Crystal record: Ag2MgZnAs2 (P-4m2)

This crystal was derived from Li2MgZnAs2 (P-4m2; itself a constructed crystal) by replacing Li by Ag.

We optimised the atoms and lattice with plane-wave PBEsol in our DFT code, keeping the symmetry. For comparison we relaxed it with the hybrid HSE06 (our DFT code), the machine-learned potential PET-OMat-S and r2SCAN (VASP).

Computing times, on virtual CPUs of a shared AMD EPYC server
Method | k-points | One run
PBEsol (our DFT code) | 8×8×6 | 44 s on 1 CPU
r2SCAN (VASP) | 8×8×6 | not given
HSE06 (our DFT code) | 8×8×6 | 65 s on 6 CPUs
HSE12s (our DFT code) | 8×8×6 | 70 s on 6 CPUs
PET-OMat-S | n/a | under 1 s on 1 CPU
One run is the wall time to compute the 6-atom cell from scratch, at fixed geometry with those k-points, plus any analysis of its bands, orbitals and charges, which differs between methods.

A machine-learned potential finds that this structure, once disturbed, distorts and gains at least 16 meV per atom. HSE06 tends to make a metal's bands too wide and its moments too large, so a GGA is often nearer to measurement. The density of states is a broadened average over interpolated bands, and can be 20% or more from the value at the Fermi level itself.

Property | PBEsol | HSE06 | PET-OMat-S | r2SCAN
Formation energy (eV/atom) | −0.110 | −0.221 | −0.125 | −0.182
Volume per atom (Å³) | 19.61 | 20.31 | 20.67 | 20.07
Density of states at E_F (states/eV per atom) | 0.11 | 0.03 | n/a | 0.06
Highest phonon at Γ (cm⁻¹) | 237 | 236 | 218 | n/a

It has no band gap in PBEsol. It has none in HSE06 or HSE12s either. GAM in the program VASP disagrees on the formation energy, giving 0.167 eV/atom.

At 0 K, PBEsol finds a vibration that is very soft or unstable, though the hybrid HSE12s in our DFT code finds no imaginary vibration at the zone centre.

The crystal is tetragonal (P-4m2). Its primitive cell in POSCAR format:
Ag2MgZnAs2
1.0
4.3684 0 0
0 4.3684 0
0 0 6.1652
Ag Mg Zn As
2 1 1 2
Direct
0 0 0
0.5 0.5 0.5
0.5 0.5 0
0 0 0.5
0 0.5 0.2578
0.5 0 0.7422